Relaxed structures from a DFT study of C at the asymmetric 35.4° grain boundary (1 -4 1)/(-11 -4 5) (Σ27) in fcc Cu

They can include metastable forms and reference structures, such as a clean host or a free molecule. Learned potentials proposed many of the starting structures, and made any amorphous part.

A form of the boundary (C4Cu226), relaxed in r2SCAN:
230
Lattice="7.5851 0 0.0046 2.5284 10.727 -0.0083 2.5039 -2.7083 32.6001" pbc="T T T"
Cu 1.261 0.001 0.008
Cu 3.793 0 0
Cu 2.523 6.554 0.427
Cu 5.06 6.559 0.429
Cu 7.587 6.559 0.435
Cu 1.269 2.379 0.84
Cu 3.793 2.377 0.842
Cu 6.33 2.376 0.827
Cu 2.513 8.94 1.28
Cu 5.051 8.936 1.274
Cu 7.578 8.938 1.272
Cu 3.801 4.757 1.676
Cu 6.338 4.762 1.676
Cu 8.866 4.762 1.683
Cu 2.516 0.583 2.108
Cu 5.052 0.581 2.095
Cu 7.566 0.586 2.113
Cu 3.79 7.144 2.53
Cu 6.333 7.151 2.549
Cu 8.852 7.156 2.547
Cu 5.085 2.961 2.928
Cu 7.601 2.97 2.943
Cu 2.539 2.967 2.956
Cu 3.762 9.524 3.383
Cu 6.295 9.516 3.396
Cu 8.805 9.53 3.408
Cu 5.087 5.346 3.763
Cu 2.556 5.35 3.79
Cu 7.628 5.355 3.789
Cu 1.234 1.179 4.2
Cu 3.799 1.156 4.18
Cu 6.304 1.173 4.234
Cu 5.031 7.724 4.632
Cu 2.516 7.733 4.657
Cu 7.588 7.737 4.7
Cu 6.401 3.546 5.049
Cu 3.876 3.554 5.01
Cu 8.876 3.573 5.08
Cu 4.973 10.106 5.519
Cu 10.041 10.114 5.494
Cu 7.467 10.12 5.562
Cu 6.342 5.897 5.841
Cu 3.828 5.912 5.887
Cu 8.923 5.922 5.933
Cu 2.573 1.754 6.192
Cu 5.07 1.794 6.33
Cu 7.61 1.784 6.368
Cu 6.167 8.331 6.737
Cu 3.734 8.219 6.8
Cu 8.877 8.377 6.815
Cu 2.706 4.092 7.086
Cu 5.279 4.115 7.151
Cu 7.783 4.124 7.443
Cu 1.048 -0.177 7.585
Cu 6.145 0.034 7.603
Cu 3.599 0.169 7.8
Cu 7.535 6.615 7.773
Cu 5.001 6.332 8
Cu 2.527 6.492 8.182
Cu 1.652 2.194 8.34
Cu 4.375 2.497 8.6
Cu 6.753 2.165 8.684
Cu 7.38 8.954 8.69
C 2.109 0.379 9.26
Cu 2.891 4.239 9.421
Cu 4.206 8.185 9.385
Cu 6.025 4.409 9.631
Cu 8.344 5.462 9.607
Cu 9.595 9.556 9.591
C 1.357 -0.648 9.716
Cu 6.386 6.981 9.818
Cu 5.185 0.441 9.902
Cu 2.96 1.778 10.348
Cu 8.332 3.235 10.343
Cu 4.209 5.986 10.475
Cu 9.674 7.255 10.622
Cu 3.141 -0.717 10.837
Cu 8.248 0.87 10.97
Cu 7.71 8.701 10.994
Cu 6.227 2.299 11.161
Cu 4.219 3.609 11.376
Cu 9.703 4.972 11.63
Cu 7.613 6.341 11.789
Cu 3.37 9.154 11.767
Cu 5.463 7.77 11.861
Cu 6.328 -0.175 12.068
Cu 4.265 1.192 12.265
Cu 2.084 2.611 12.428
Cu 7.542 3.999 12.52
Cu 5.468 5.368 12.584
Cu 3.385 6.779 12.778
Cu 8.929 8.144 12.983
Cu 2.098 0.208 13.1
Cu 6.746 9.558 13.087
Cu 7.558 1.612 13.279
Cu 5.473 3 13.496
Cu 3.395 4.391 13.669
Cu 8.864 5.772 13.839
Cu 6.737 7.178 13.936
Cu 4.603 8.584 14.025
Cu 7.604 -0.772 14.149
Cu 5.502 0.602 14.348
Cu 3.371 1.993 14.471
Cu 8.835 3.399 14.615
Cu 6.719 4.797 14.749
Cu 4.636 6.19 14.895
Cu 10.133 7.564 15.082
Cu 8.017 8.958 15.182
Cu 3.36 -0.376 15.288
Cu 8.836 1.01 15.399
Cu 6.75 2.397 15.585
Cu 4.642 3.787 15.754
Cu 10.126 5.187 15.904
Cu 7.996 6.587 16.036
Cu 5.874 7.984 16.152
Cu 3.79 9.358 16.29
Cu 6.763 0.005 16.444
Cu 4.642 1.402 16.56
Cu 2.511 2.802 16.692
Cu 7.995 4.202 16.842
Cu 5.888 5.592 17.011
Cu 3.802 6.979 17.197
Cu 9.278 8.364 17.308
Cu 4.621 -0.969 17.414
Cu 2.504 0.425 17.514
Cu 8.001 1.799 17.701
Cu 5.919 3.192 17.847
Cu 3.802 4.589 17.981
Cu 9.266 5.996 18.125
Cu 7.135 7.387 18.248
Cu 5.034 8.761 18.447
Cu 8.034 -0.596 18.571
Cu 5.9 0.811 18.66
Cu 3.773 2.217 18.757
Cu 9.242 3.598 18.927
Cu 7.164 4.989 19.1
Cu 5.079 6.377 19.317
Cu 5.891 -1.569 19.509
Cu 10.539 7.781 19.496
Cu 3.709 -0.155 19.613
Cu 9.252 1.21 19.818
Cu 7.169 2.621 20.012
Cu 5.095 3.99 20.076
Cu 10.553 5.378 20.168
Cu 8.372 6.797 20.331
Cu 6.309 8.164 20.528
Cu 7.174 0.219 20.735
Cu 9.267 -1.165 20.829
Cu 5.025 1.648 20.807
Cu 2.934 3.017 20.966
Cu 8.418 4.379 21.22
Cu 6.41 5.69 21.435
Cu 4.927 -0.712 21.602
Cu 4.39 7.119 21.626
Cu 9.496 8.705 21.759
Cu 2.963 0.734 21.974
Cu 8.428 2.003 22.121
Cu 9.678 6.211 22.248
Cu 4.305 4.754 22.253
Cu 7.452 7.548 22.694
Cu 6.251 1.008 22.778
C 11.28 8.637 22.88
Cu 3.042 -1.568 23.005
Cu 4.293 2.527 22.989
Cu 6.613 3.58 22.965
Cu 8.432 -0.196 23.211
Cu 9.746 3.75 23.175
C 10.528 7.61 23.336
Cu 5.257 -0.965 23.906
Cu 5.884 5.823 23.912
Cu 8.263 5.492 23.997
Cu 10.985 5.795 24.256
Cu 10.11 1.497 24.415
Cu 7.636 1.656 24.596
Cu 5.102 1.373 24.823
Cu 9.038 7.82 24.796
Cu 6.493 7.954 24.993
Cu 11.589 8.166 25.011
Cu 4.854 3.865 25.153
Cu 7.359 3.874 25.445
Cu 9.932 3.897 25.51
Cu 3.76 -0.388 25.781
Cu 8.903 -0.231 25.796
Cu 6.47 -0.343 25.859
Cu 5.027 6.204 26.228
Cu 7.567 6.195 26.266
Cu 10.064 6.235 26.404
Cu 3.714 2.067 26.663
Cu 8.81 2.077 26.709
Cu 6.295 2.092 26.755
Cu 5.17 -2.131 27.034
Cu 2.596 -2.126 27.102
Cu 7.664 -2.117 27.077
Cu 3.761 4.416 27.516
Cu 6.237 4.443 27.547
Cu 8.762 4.435 27.586
Cu 5.049 0.252 27.896
Cu 10.121 0.256 27.939
Cu 7.606 0.265 27.964
Cu 6.333 6.816 28.362
Cu 8.838 6.832 28.416
Cu 11.403 6.81 28.396
Cu 5.009 2.633 28.807
Cu 7.551 2.643 28.833
Cu 10.082 2.639 28.806
Cu 3.832 -1.541 29.188
Cu 6.342 -1.527 29.2
Cu 8.875 -1.535 29.213
Cu 10.098 5.022 29.64
Cu 5.036 5.019 29.653
Cu 7.552 5.028 29.668
Cu 3.785 0.833 30.049
Cu 6.304 0.838 30.047
Cu 8.847 0.845 30.066
Cu 5.071 7.403 30.483
Cu 7.586 7.408 30.501
Cu 10.121 7.406 30.488
Cu 3.771 3.227 30.913
Cu 6.299 3.227 30.92
Cu 8.836 3.232 30.92
Cu 10.124 -0.951 31.316
Cu 5.059 -0.949 31.324
Cu 7.586 -0.947 31.322
Cu 6.307 5.612 31.769
Cu 8.844 5.612 31.754
Cu 11.369 5.61 31.756
Cu 5.05 1.429 32.161
Cu 7.577 1.43 32.167
Cu 10.114 1.435 32.169
Cu 11.376 7.987 32.589
